Relaxed structures from a DFT study of SiMe3F adsorbed on bare C54-TiSi2(001)

They can include metastable forms and reference structures, such as a clean host or a free molecule. Learned potentials proposed many of the starting structures, and made any amorphous part.

A slab (C3FH9Si65Ti32), relaxed in r2SCAN+rVV10 with the first 48 atoms held:
110
Lattice="12.5473 0 0 -1.763 12.492 0 0 0 27" pbc="T T F"
Si 4.962 0.254 5
Ti 2.242 0.781 5
Si 12.07 1.307 5
Si 9.447 1.816 5
Ti 6.727 2.342 5
Si 4.008 2.869 5
Si 1.384 3.377 5
Ti 11.212 3.904 5
Si 8.493 4.43 5
Si 5.869 4.939 5
Ti 3.15 5.465 5
Si 0.43 5.992 5
Si 10.354 6.5 5
Ti 7.635 7.027 5
Si 4.915 7.553 5
Si 2.292 8.062 5
Ti -0.428 8.588 5
Si 9.4 9.115 5
Si 6.776 9.623 5
Ti 4.057 10.15 5
Si 1.337 10.676 5
Si -1.286 11.184 5
Ti 8.542 11.711 5
Si 5.822 12.238 5
Ti 0 0 7.127
Si 9.828 0.527 7.127
Si 7.204 1.035 7.127
Ti 4.485 1.562 7.127
Si 1.765 2.088 7.127
Si 11.689 2.596 7.127
Ti 8.97 3.123 7.127
Si 6.25 3.65 7.127
Si 3.627 4.158 7.127
Ti 0.907 4.684 7.127
Si 10.735 5.211 7.127
Si 8.112 5.719 7.127
Ti 5.392 6.246 7.127
Si 2.673 6.773 7.127
Si 0.049 7.281 7.127
Ti 9.877 7.808 7.127
Si 7.157 8.334 7.127
Si 4.534 8.842 7.127
Ti 1.815 9.369 7.127
Si -0.905 9.896 7.127
Si 9.019 10.404 7.127
Ti 6.299 10.931 7.127
Si 3.58 11.457 7.127
Si 0.956 11.965 7.127
Ti 6.277 0.001 9.249
Ti 2.699 3.123 9.242
Ti -0.878 6.244 9.249
Ti 8.087 9.367 9.248
Si 3.536 0.579 9.29
Si 0.907 1.083 9.278
Si 8.064 2.054 9.261
Si 5.431 2.542 9.287
Si -0.029 3.688 9.321
Si 9.888 4.192 9.256
Ti 7.182 4.685 9.348
Si 4.483 5.184 9.26
Si 1.853 5.667 9.29
Si 8.934 6.824 9.291
Si 6.301 7.317 9.261
Ti 3.604 7.809 9.348
Si 0.904 8.304 9.266
Si 10.824 8.789 9.289
Si 5.353 9.948 9.29
Si 2.725 10.439 9.262
Ti 0.026 10.931 9.338
Si 9.885 11.419 9.258
Si 7.244 11.912 9.289
Ti 10.756 1.562 9.352
Si 11.259 0.014 11.381
Ti 8.595 0.731 11.383
Si 3.165 1.949 11.449
Si 10.207 3.082 11.373
Si 7.696 3.158 11.399
Ti 5.045 3.868 11.379
Si 2.304 4.327 11.448
Ti 9.342 5.511 11.391
Si 6.658 6.212 11.395
Si 4.14 6.29 11.4
Ti 1.445 6.982 11.389
Ti 5.756 8.639 11.389
Si 3.066 9.329 11.396
Si 0.553 9.426 11.401
Ti 10.414 10.097 11.392
Ti 2.175 11.758 11.391
Si -0.518 12.413 11.384
Si 5.847 1.174 11.477
Ti 0.405 2.389 11.489
Si -0.469 5.079 11.474
Si 11.245 7.443 11.461
Si 8.506 8.183 11.47
Si 7.671 10.541 11.474
Si 4.914 11.311 11.473
F 0.216 2.361 13.618
H 3.046 1.617 14.585
H 2.181 4.533 14.615
H 1.912 0.333 15.026
H 0.523 4.981 15.031
Si 0.837 2.543 15.149
C 2.239 1.346 15.271
C 1.349 4.313 15.288
H 11.616 1.085 16.045
H 11.108 2.778 16.055
C 11.951 2.108 16.234
H 2.645 1.333 16.286
H 1.665 4.54 16.309
H 12.22 2.183 17.29

A slab (C3FH9Si65Ti32), relaxed in r2SCAN+rVV10 with the first 48 atoms held:
110
Lattice="12.5473 0 0 -1.763 12.492 0 0 0 27" pbc="T T F"
Si 4.962 0.254 5
Ti 2.242 0.781 5
Si 12.07 1.307 5
Si 9.447 1.816 5
Ti 6.727 2.342 5
Si 4.008 2.869 5
Si 1.384 3.377 5
Ti 11.212 3.904 5
Si 8.493 4.43 5
Si 5.869 4.939 5
Ti 3.15 5.465 5
Si 0.43 5.992 5
Si 10.354 6.5 5
Ti 7.635 7.027 5
Si 4.915 7.553 5
Si 2.292 8.062 5
Ti -0.428 8.588 5
Si 9.4 9.115 5
Si 6.776 9.623 5
Ti 4.057 10.15 5
Si 1.337 10.676 5
Si -1.286 11.184 5
Ti 8.542 11.711 5
Si 5.822 12.238 5
Ti 0 0 7.127
Si 9.828 0.527 7.127
Si 7.204 1.035 7.127
Ti 4.485 1.562 7.127
Si 1.765 2.088 7.127
Si 11.689 2.596 7.127
Ti 8.97 3.123 7.127
Si 6.25 3.65 7.127
Si 3.627 4.158 7.127
Ti 0.907 4.684 7.127
Si 10.735 5.211 7.127
Si 8.112 5.719 7.127
Ti 5.392 6.246 7.127
Si 2.673 6.773 7.127
Si 0.049 7.281 7.127
Ti 9.877 7.808 7.127
Si 7.157 8.334 7.127
Si 4.534 8.842 7.127
Ti 1.815 9.369 7.127
Si -0.905 9.896 7.127
Si 9.019 10.404 7.127
Ti 6.299 10.931 7.127
Si 3.58 11.457 7.127
Si 0.956 11.965 7.127
Ti 6.271 0.001 9.249
Ti 2.693 3.124 9.242
Ti 11.663 6.245 9.249
Ti 8.09 9.371 9.247
Si 3.54 0.578 9.289
Si 0.909 1.062 9.26
Ti 10.759 1.56 9.348
Si 8.053 2.053 9.255
Si 5.423 2.557 9.319
Si -0.037 3.704 9.288
Si 9.874 4.192 9.261
Si 4.486 5.164 9.277
Si 1.855 5.668 9.291
Si 8.932 6.827 9.289
Si 6.293 7.318 9.258
Ti 3.603 7.807 9.338
Si 0.906 8.298 9.262
Si 10.824 8.79 9.29
Si 5.353 9.949 9.289
Si 2.725 10.434 9.265
Ti 0.026 10.929 9.348
Si 9.876 11.42 9.261
Si 7.243 11.914 9.291
Ti 7.184 4.684 9.352
Si 11.282 0.034 11.395
Ti 8.6 0.734 11.391
Si 3.09 1.919 11.444
Ti 0.35 2.378 11.379
Si 10.248 3.089 11.399
Si 7.738 3.163 11.372
Ti 9.345 5.516 11.382
Si 6.678 6.231 11.38
Si 4.145 6.323 11.384
Ti 1.454 6.98 11.394
Ti 5.762 8.64 11.392
Si 3.076 9.313 11.4
Si 0.563 9.409 11.396
Ti 10.421 10.099 11.389
Ti 2.184 11.757 11.389
Si -0.512 12.445 11.399
Si 5.863 1.167 11.473
Ti 4.992 3.859 11.483
Si 2.235 4.297 11.452
Si -0.453 5.072 11.476
Si 11.264 7.428 11.472
Si 8.505 8.197 11.473
Si 7.671 10.553 11.47
Si 4.934 11.295 11.461
F 5.205 3.873 13.606
H 3.186 1.781 14.607
H 2.466 4.742 14.697
H 4.82 1.236 15.007
H 3.692 5.953 15.093
Si 4.639 3.686 15.157
C 4.033 1.946 15.277
C 3.315 4.96 15.349
H 6.936 3.307 15.955
H 6.522 5.025 16.006
C 6.14 4.018 16.188
H 3.709 1.723 16.298
H 2.954 4.99 16.381
H 5.914 3.932 17.253

A slab (C3FH9Si65Ti32), relaxed in r2SCAN+rVV10 with the first 48 atoms held:
110
Lattice="12.5473 0 0 -1.763 12.492 0 0 0 27" pbc="T T F"
Si 4.962 0.254 5
Ti 2.242 0.781 5
Si 12.07 1.307 5
Si 9.447 1.816 5
Ti 6.727 2.342 5
Si 4.008 2.869 5
Si 1.384 3.377 5
Ti 11.212 3.904 5
Si 8.493 4.43 5
Si 5.869 4.939 5
Ti 3.15 5.465 5
Si 0.43 5.992 5
Si 10.354 6.5 5
Ti 7.635 7.027 5
Si 4.915 7.553 5
Si 2.292 8.062 5
Ti -0.428 8.588 5
Si 9.4 9.115 5
Si 6.776 9.623 5
Ti 4.057 10.15 5
Si 1.337 10.676 5
Si -1.286 11.184 5
Ti 8.542 11.711 5
Si 5.822 12.238 5
Ti 0 0 7.127
Si 9.828 0.527 7.127
Si 7.204 1.035 7.127
Ti 4.485 1.562 7.127
Si 1.765 2.088 7.127
Si 11.689 2.596 7.127
Ti 8.97 3.123 7.127
Si 6.25 3.65 7.127
Si 3.627 4.158 7.127
Ti 0.907 4.684 7.127
Si 10.735 5.211 7.127
Si 8.112 5.719 7.127
Ti 5.392 6.246 7.127
Si 2.673 6.773 7.127
Si 0.049 7.281 7.127
Ti 9.877 7.808 7.127
Si 7.157 8.334 7.127
Si 4.534 8.842 7.127
Ti 1.815 9.369 7.127
Si -0.905 9.896 7.127
Si 9.019 10.404 7.127
Ti 6.299 10.931 7.127
Si 3.58 11.457 7.127
Si 0.956 11.965 7.127
Ti 6.277 0.001 9.248
Ti 2.699 3.122 9.244
Ti -0.878 6.245 9.249
Ti 8.086 9.367 9.248
Si 3.536 0.579 9.291
Si 0.906 1.082 9.277
Si 8.065 2.055 9.261
Si 5.431 2.543 9.287
Si -0.03 3.688 9.319
Si 9.887 4.193 9.255
Ti 7.181 4.685 9.348
Si 4.483 5.183 9.26
Si 1.853 5.667 9.29
Si 8.934 6.825 9.29
Si 6.3 7.318 9.261
Ti 3.603 7.809 9.348
Si 0.904 8.304 9.265
Si 10.823 8.789 9.289
Si 5.352 9.948 9.29
Si 2.724 10.441 9.262
Ti 0.026 10.932 9.339
Si 9.885 11.419 9.258
Si 7.244 11.912 9.289
Ti 10.756 1.562 9.35
Si 11.255 0.013 11.381
Ti 8.596 0.731 11.382
Si 10.206 3.08 11.37
Si 7.697 3.158 11.403
Ti 5.045 3.868 11.38
Si 2.298 4.331 11.446
Ti 9.339 5.511 11.386
Si 6.658 6.214 11.396
Si 4.142 6.293 11.399
Ti 1.446 6.984 11.387
Ti 5.756 8.639 11.389
Si 3.067 9.329 11.395
Si 0.554 9.426 11.399
Ti 10.414 10.096 11.391
Ti 2.176 11.759 11.395
Si -0.523 12.416 11.383
Si 5.848 1.177 11.472
Si 3.166 1.943 11.452
Ti 0.398 2.389 11.487
Si -0.468 5.084 11.474
Si 11.244 7.443 11.463
Si 8.504 8.184 11.47
Si 7.671 10.54 11.474
Si 4.912 11.313 11.473
F 0.189 2.344 13.608
H 1.713 4.769 14.69
H 11.212 4.786 14.657
H 10.294 3.325 15.043
H 2.602 3.305 15.11
Si 0.173 2.914 15.168
C 11.173 3.914 15.314
C 1.721 3.903 15.355
H 1.038 0.759 15.977
H 11.818 0.767 15.964
C 0.155 1.368 16.183
H 11.04 4.268 16.34
H 1.826 4.261 16.382
H 0.147 1.599 17.251

A slab (C3FH9Si65Ti32), relaxed in r2SCAN+rVV10 with the first 48 atoms held:
110
Lattice="12.5473 0 0 -1.763 12.492 0 0 0 27" pbc="T T F"
Si 4.962 0.254 5
Ti 2.242 0.781 5
Si 12.07 1.307 5
Si 9.447 1.816 5
Ti 6.727 2.342 5
Si 4.008 2.869 5
Si 1.384 3.377 5
Ti 11.212 3.904 5
Si 8.493 4.43 5
Si 5.869 4.939 5
Ti 3.15 5.465 5
Si 0.43 5.992 5
Si 10.354 6.5 5
Ti 7.635 7.027 5
Si 4.915 7.553 5
Si 2.292 8.062 5
Ti -0.428 8.588 5
Si 9.4 9.115 5
Si 6.776 9.623 5
Ti 4.057 10.15 5
Si 1.337 10.676 5
Si -1.286 11.184 5
Ti 8.542 11.711 5
Si 5.822 12.238 5
Ti 0 0 7.127
Si 9.828 0.527 7.127
Si 7.204 1.035 7.127
Ti 4.485 1.562 7.127
Si 1.765 2.088 7.127
Si 11.689 2.596 7.127
Ti 8.97 3.123 7.127
Si 6.25 3.65 7.127
Si 3.627 4.158 7.127
Ti 0.907 4.684 7.127
Si 10.735 5.211 7.127
Si 8.112 5.719 7.127
Ti 5.392 6.246 7.127
Si 2.673 6.773 7.127
Si 0.049 7.281 7.127
Ti 9.877 7.808 7.127
Si 7.157 8.334 7.127
Si 4.534 8.842 7.127
Ti 1.815 9.369 7.127
Si -0.905 9.896 7.127
Si 9.019 10.404 7.127
Ti 6.299 10.931 7.127
Si 3.58 11.457 7.127
Si 0.956 11.965 7.127
Ti 6.277 0 9.248
Ti 2.7 3.121 9.243
Ti -0.878 6.245 9.249
Ti 8.087 9.367 9.248
Si 3.536 0.578 9.291
Si 0.906 1.084 9.277
Ti 10.756 1.562 9.349
Si 8.065 2.055 9.261
Si 5.431 2.542 9.287
Si -0.03 3.688 9.32
Si 9.887 4.193 9.255
Ti 7.181 4.685 9.348
Si 4.484 5.183 9.261
Si 1.853 5.667 9.289
Si 8.934 6.824 9.291
Si 6.3 7.318 9.261
Ti 3.603 7.809 9.348
Si 0.904 8.304 9.264
Si 10.823 8.789 9.289
Si 5.353 9.948 9.29
Si 2.724 10.441 9.262
Ti 0.025 10.932 9.34
Si 9.885 11.42 9.259
Si 7.244 11.912 9.289
Si 11.257 0.016 11.383
Ti 8.595 0.731 11.381
Si 10.208 3.079 11.369
Si 7.697 3.159 11.401
Ti 5.045 3.867 11.38
Si 2.303 4.331 11.443
Ti 9.339 5.511 11.387
Si 6.659 6.213 11.395
Si 4.142 6.292 11.4
Ti 1.446 6.983 11.386
Ti 5.756 8.639 11.389
Si 3.067 9.329 11.395
Si 0.553 9.424 11.399
Ti 10.414 10.098 11.391
Ti 2.176 11.758 11.394
Si -0.521 12.42 11.382
Si 5.847 1.176 11.471
Si 3.167 1.944 11.453
Ti 0.401 2.392 11.489
Si -0.471 5.084 11.474
Si 11.244 7.442 11.463
Si 8.504 8.185 11.471
Si 7.67 10.541 11.473
Si 4.913 11.312 11.472
F 0.209 2.363 13.617
H 10.905 4.609 14.58
H 1.327 5.077 14.574
H 10.212 3.047 15.037
H 2.463 3.793 14.996
Si 0.131 3.01 15.145
C 10.998 3.769 15.272
C 1.502 4.242 15.256
H 12.142 0.79 16.067
H 1.34 1.071 16.055
C 0.371 1.539 16.241
H 10.82 4.143 16.284
H 1.574 4.641 16.272
H 0.332 1.824 17.294

A slab (C3FH9Si65Ti32), relaxed in r2SCAN+rVV10 with the first 48 atoms held:
110
Lattice="12.5473 0 0 -1.763 12.492 0 0 0 27" pbc="T T F"
Si 4.962 0.254 5
Ti 2.242 0.781 5
Si 12.07 1.307 5
Si 9.447 1.816 5
Ti 6.727 2.342 5
Si 4.008 2.869 5
Si 1.384 3.377 5
Ti 11.212 3.904 5
Si 8.493 4.43 5
Si 5.869 4.939 5
Ti 3.15 5.465 5
Si 0.43 5.992 5
Si 10.354 6.5 5
Ti 7.635 7.027 5
Si 4.915 7.553 5
Si 2.292 8.062 5
Ti -0.428 8.588 5
Si 9.4 9.115 5
Si 6.776 9.623 5
Ti 4.057 10.15 5
Si 1.337 10.676 5
Si -1.286 11.184 5
Ti 8.542 11.711 5
Si 5.822 12.238 5
Ti 0 0 7.127
Si 9.828 0.527 7.127
Si 7.204 1.035 7.127
Ti 4.485 1.562 7.127
Si 1.765 2.088 7.127
Si 11.689 2.596 7.127
Ti 8.97 3.123 7.127
Si 6.25 3.65 7.127
Si 3.627 4.158 7.127
Ti 0.907 4.684 7.127
Si 10.735 5.211 7.127
Si 8.112 5.719 7.127
Ti 5.392 6.246 7.127
Si 2.673 6.773 7.127
Si 0.049 7.281 7.127
Ti 9.877 7.808 7.127
Si 7.157 8.334 7.127
Si 4.534 8.842 7.127
Ti 1.815 9.369 7.127
Si -0.905 9.896 7.127
Si 9.019 10.404 7.127
Ti 6.299 10.931 7.127
Si 3.58 11.457 7.127
Si 0.956 11.965 7.127
Ti 6.269 0 9.245
Si 8.074 2.035 9.241
Ti 2.696 3.125 9.248
Ti -0.882 6.244 9.248
Si 6.289 7.333 9.242
Ti 8.092 9.37 9.245
Si 3.538 0.581 9.293
Si 0.91 1.071 9.262
Ti 10.763 1.56 9.34
Si 5.424 2.55 9.312
Si -0.04 3.704 9.293
Si 9.876 4.196 9.274
Si 4.484 5.174 9.274
Si 1.854 5.666 9.292
Si 8.938 6.819 9.313
Ti 3.599 7.809 9.339
Si 0.904 8.299 9.262
Si 10.824 8.789 9.293
Si 5.354 9.949 9.285
Si 2.721 10.439 9.263
Si 9.878 11.422 9.263
Si 7.245 11.912 9.285
Ti 7.181 4.685 9.351
Ti 0.026 10.931 9.352
Si 7.707 3.12 11.334
Si 6.654 6.249 11.336
Si 11.286 0.046 11.393
Ti 8.603 0.723 11.389
Ti 0.368 2.389 11.394
Si 10.233 3.054 11.389
Ti 5.031 3.871 11.439
Ti 9.331 5.499 11.444
Si 4.129 6.318 11.39
Ti 1.448 6.981 11.395
Ti 5.758 8.645 11.388
Si 3.078 9.321 11.394
Si 0.565 9.409 11.396
Ti 10.417 10.104 11.39
Ti 2.183 11.757 11.391
Si -0.511 12.454 11.396
Si 5.861 1.163 11.476
Si 3.123 1.944 11.468
Si 2.271 4.309 11.467
Si -0.457 5.062 11.468
Si 11.241 7.427 11.468
Si 8.499 8.209 11.474
Si 7.664 10.564 11.457
Si 4.933 11.3 11.458
H 5.25 4.862 13.594
H 8.544 6.217 13.619
H 8.933 4.434 13.683
H 6.116 3.269 13.772
C 5.727 4.153 14.292
C 8.663 5.329 14.261
H 9.487 5.54 14.946
H 4.951 3.818 14.984
H 6.167 7.332 15.023
Si 7.075 5.063 15.218
C 6.436 6.678 15.859
F 7.465 4.125 16.461
H 5.545 6.541 16.475
H 7.187 7.196 16.458

A slab (C3FH9Si65Ti32), relaxed in r2SCAN+rVV10 with the first 48 atoms held:
110
Lattice="12.5473 0 0 -1.763 12.492 0 0 0 27" pbc="T T F"
Si 4.962 0.254 5
Ti 2.242 0.781 5
Si 12.07 1.307 5
Si 9.447 1.816 5
Ti 6.727 2.342 5
Si 4.008 2.869 5
Si 1.384 3.377 5
Ti 11.212 3.904 5
Si 8.493 4.43 5
Si 5.869 4.939 5
Ti 3.15 5.465 5
Si 0.43 5.992 5
Si 10.354 6.5 5
Ti 7.635 7.027 5
Si 4.915 7.553 5
Si 2.292 8.062 5
Ti -0.428 8.588 5
Si 9.4 9.115 5
Si 6.776 9.623 5
Ti 4.057 10.15 5
Si 1.337 10.676 5
Si -1.286 11.184 5
Ti 8.542 11.711 5
Si 5.822 12.238 5
Ti 0 0 7.127
Si 9.828 0.527 7.127
Si 7.204 1.035 7.127
Ti 4.485 1.562 7.127
Si 1.765 2.088 7.127
Si 11.689 2.596 7.127
Ti 8.97 3.123 7.127
Si 6.25 3.65 7.127
Si 3.627 4.158 7.127
Ti 0.907 4.684 7.127
Si 10.735 5.211 7.127
Si 8.112 5.719 7.127
Ti 5.392 6.246 7.127
Si 2.673 6.773 7.127
Si 0.049 7.281 7.127
Ti 9.877 7.808 7.127
Si 7.157 8.334 7.127
Si 4.534 8.842 7.127
Ti 1.815 9.369 7.127
Si -0.905 9.896 7.127
Si 9.019 10.404 7.127
Ti 6.299 10.931 7.127
Si 3.58 11.457 7.127
Si 0.956 11.965 7.127
Si 3.59 0.483 9.25
Ti 10.76 1.557 9.242
Si 1.814 5.761 9.242
Ti 3.593 7.814 9.24
Ti 0.026 10.931 9.241
Ti 6.277 0.001 9.323
Si 0.94 0.984 9.285
Si 8.029 2.115 9.289
Si 5.388 2.64 9.291
Si -0.004 3.625 9.251
Si 9.917 4.118 9.328
Ti 7.196 4.678 9.329
Si 4.461 5.248 9.321
Ti -0.882 6.256 9.335
Si 8.972 6.744 9.282
Si 6.323 7.256 9.256
Si 0.867 8.387 9.29
Si 10.785 8.885 9.252
Ti 8.088 9.376 9.322
Si 5.375 9.875 9.259
Si 2.759 10.366 9.289
Si 9.84 11.501 9.283
Si 7.223 11.981 9.259
Ti 2.686 3.127 9.356
Si 2.102 4.645 11.337
Si 6.559 6.041 11.346
Si 11.206 0.335 11.43
Ti 8.447 0.792 11.377
Si 5.766 1.47 11.396
Si 3.195 1.566 11.351
Ti 0.514 2.304 11.372
Si 10.295 2.708 11.446
Si -0.403 4.725 11.365
Ti 1.296 7.077 11.387
Si 11.171 7.785 11.368
Si 8.618 7.918 11.381
Ti 5.889 8.559 11.388
Si 3.166 9.033 11.433
Ti 10.258 10.199 11.395
Si 7.546 10.831 11.383
Si 5.019 11.01 11.381
Ti 2.338 11.667 11.405
Si -0.419 12.129 11.447
Ti 9.507 5.466 11.476
Si 3.974 6.63 11.459
Si 0.45 9.751 11.46
Si 7.567 3.466 11.603
Ti 4.795 3.92 11.595
F 4.462 3.838 13.376
H 10.426 4.852 13.523
H 9.334 6.285 13.662
Si 7.945 4.139 13.879
C 9.504 5.242 13.984
H 9.165 2.001 14.346
H 6.436 6.063 14.413
H 7.443 1.886 14.764
C 8.321 2.538 14.787
C 6.695 5.111 14.881
H 5.772 4.553 15.027
H 9.758 5.334 15.044
H 8.559 2.739 15.836
H 7.143 5.323 15.858

A slab (C3FH9Si65Ti32), relaxed in r2SCAN+rVV10 with the first 48 atoms held:
110
Lattice="12.5473 0 0 -1.763 12.492 0 0 0 27" pbc="T T F"
Si 4.962 0.254 5
Ti 2.242 0.781 5
Si 12.07 1.307 5
Si 9.447 1.816 5
Ti 6.727 2.342 5
Si 4.008 2.869 5
Si 1.384 3.377 5
Ti 11.212 3.904 5
Si 8.493 4.43 5
Si 5.869 4.939 5
Ti 3.15 5.465 5
Si 0.43 5.992 5
Si 10.354 6.5 5
Ti 7.635 7.027 5
Si 4.915 7.553 5
Si 2.292 8.062 5
Ti -0.428 8.588 5
Si 9.4 9.115 5
Si 6.776 9.623 5
Ti 4.057 10.15 5
Si 1.337 10.676 5
Si -1.286 11.184 5
Ti 8.542 11.711 5
Si 5.822 12.238 5
Ti 0 0 7.127
Si 9.828 0.527 7.127
Si 7.204 1.035 7.127
Ti 4.485 1.562 7.127
Si 1.765 2.088 7.127
Si 11.689 2.596 7.127
Ti 8.97 3.123 7.127
Si 6.25 3.65 7.127
Si 3.627 4.158 7.127
Ti 0.907 4.684 7.127
Si 10.735 5.211 7.127
Si 8.112 5.719 7.127
Ti 5.392 6.246 7.127
Si 2.673 6.773 7.127
Si 0.049 7.281 7.127
Ti 9.877 7.808 7.127
Si 7.157 8.334 7.127
Si 4.534 8.842 7.127
Ti 1.815 9.369 7.127
Si -0.905 9.896 7.127
Si 9.019 10.404 7.127
Ti 6.299 10.931 7.127
Si 3.58 11.457 7.127
Si 0.956 11.965 7.127
Ti 10.74 1.568 9.248
Ti 7.18 4.681 9.241
Si 8.96 6.742 9.243
Ti 3.602 7.793 9.242
Si 3.578 0.493 9.289
Si 0.937 1.035 9.267
Si 8.017 2.141 9.282
Si 5.386 2.627 9.251
Ti 2.698 3.123 9.303
Si -0.024 3.629 9.261
Si 9.914 4.123 9.293
Si 4.449 5.241 9.29
Si 1.835 5.725 9.258
Ti -0.882 6.244 9.315
Si 6.332 7.245 9.319
Si 0.896 8.334 9.251
Si 10.793 8.842 9.26
Si 5.372 9.852 9.282
Si 2.758 10.373 9.323
Ti 0.015 10.935 9.317
Si 9.839 11.514 9.286
Si 7.209 11.98 9.281
Ti 4.52 12.481 9.33
Ti 8.098 9.391 9.392
Si 5.755 1.495 11.343
Si 8.627 7.855 11.332
Si 0.587 9.5 11.344
Ti 8.445 0.833 11.376
Si 3.185 1.682 11.375
Ti 0.485 2.348 11.411
Si 7.637 3.481 11.445
Ti 4.869 3.915 11.408
Si 2.19 4.561 11.374
Si -0.365 4.808 11.369
Ti 9.487 5.439 11.4
Si 4.051 6.545 11.417
Ti 1.336 7.027 11.389
Si 11.171 7.707 11.395
Si 3.195 9.019 11.432
Ti 10.346 10.183 11.358
Si 5.131 11.039 11.358
Si -0.556 12.355 11.382
Si 11.123 0.341 11.461
Si 10.319 2.761 11.457
Si 6.732 5.855 11.454
Ti 5.859 8.518 11.492
Si 7.688 10.856 11.609
Ti 2.303 11.678 11.599
F 2.375 11.656 13.403
H 6.727 7.878 13.688
H 5.379 9.089 13.746
Si 7.618 10.264 13.889
C 6.388 8.833 14.118
H 9.677 8.846 14.167
H 10.031 10.568 14.423
H 5.943 11.998 14.509
C 9.294 9.775 14.599
H 9.36 0.119 14.704
C 6.952 11.738 14.841
H 6.226 8.618 15.179
H 9.241 9.634 15.683
H 6.903 11.524 15.913

A slab (C3FH9Si65Ti32), relaxed in r2SCAN+rVV10 with the first 48 atoms held:
110
Lattice="12.5473 0 0 -1.763 12.492 0 0 0 27" pbc="T T F"
Si 4.962 0.254 5
Ti 2.242 0.781 5
Si 12.07 1.307 5
Si 9.447 1.816 5
Ti 6.727 2.342 5
Si 4.008 2.869 5
Si 1.384 3.377 5
Ti 11.212 3.904 5
Si 8.493 4.43 5
Si 5.869 4.939 5
Ti 3.15 5.465 5
Si 0.43 5.992 5
Si 10.354 6.5 5
Ti 7.635 7.027 5
Si 4.915 7.553 5
Si 2.292 8.062 5
Ti -0.428 8.588 5
Si 9.4 9.115 5
Si 6.776 9.623 5
Ti 4.057 10.15 5
Si 1.337 10.676 5
Si -1.286 11.184 5
Ti 8.542 11.711 5
Si 5.822 12.238 5
Ti 0 0 7.127
Si 9.828 0.527 7.127
Si 7.204 1.035 7.127
Ti 4.485 1.562 7.127
Si 1.765 2.088 7.127
Si 11.689 2.596 7.127
Ti 8.97 3.123 7.127
Si 6.25 3.65 7.127
Si 3.627 4.158 7.127
Ti 0.907 4.684 7.127
Si 10.735 5.211 7.127
Si 8.112 5.719 7.127
Ti 5.392 6.246 7.127
Si 2.673 6.773 7.127
Si 0.049 7.281 7.127
Ti 9.877 7.808 7.127
Si 7.157 8.334 7.127
Si 4.534 8.842 7.127
Ti 1.815 9.369 7.127
Si -0.905 9.896 7.127
Si 9.019 10.404 7.127
Ti 6.299 10.931 7.127
Si 3.58 11.457 7.127
Si 0.956 11.965 7.127
Si 8.064 2.056 9.248
Si 9.881 4.194 9.247
Ti 11.657 6.25 9.242
Ti 8.088 9.368 9.242
Ti 4.512 12.488 9.243
Si 3.545 0.554 9.287
Si 0.905 1.082 9.294
Si 5.435 2.553 9.32
Ti 2.712 3.122 9.309
Si -0.023 3.683 9.324
Ti 7.184 4.689 9.343
Si 4.488 5.184 9.283
Si 1.833 5.699 9.251
Si 8.931 6.823 9.29
Si 6.298 7.324 9.251
Ti 3.603 7.813 9.333
Si 0.891 8.318 9.259
Si 10.821 8.803 9.291
Si 5.356 9.941 9.283
Si 2.734 10.426 9.258
Ti 0.029 10.931 9.321
Si 9.89 11.414 9.251
Si 7.242 11.912 9.283
Ti 10.75 1.563 9.357
Si 10.17 3.082 11.349
Si 2.107 4.484 11.333
Si 11.267 0.008 11.354
Ti 8.589 0.736 11.372
Si 7.652 3.134 11.365
Ti 9.357 5.514 11.387
Si 6.677 6.225 11.367
Si 4.134 6.337 11.402
Ti 1.405 6.999 11.385
Si 11.229 7.465 11.436
Ti 5.766 8.636 11.393
Si 3.055 9.287 11.381
Si 0.53 9.451 11.383
Ti 10.402 10.107 11.406
Si 7.644 10.564 11.449
Si 4.964 11.274 11.434
Ti 2.203 11.736 11.383
Si -0.48 12.393 11.396
Si 5.819 1.15 11.458
Ti 5 3.885 11.45
Si -0.499 5.061 11.461
Si 8.515 8.192 11.463
Si 3.097 1.943 11.566
Ti 0.339 2.36 11.602
F 0.07 2.276 13.396
H 5.562 4.462 13.465
Si 3.508 2.763 13.811
H 6.047 2.86 14.075
C 5.23 3.58 14.051
H 4.346 0.477 14.368
H 2.484 4.969 14.356
H 1.299 3.668 14.582
C 2.346 3.942 14.7
H 2.625 0.665 14.775
C 3.6 1.159 14.786
H 5.139 4.023 15.049
H 3.871 1.358 15.827
H 2.596 3.909 15.766
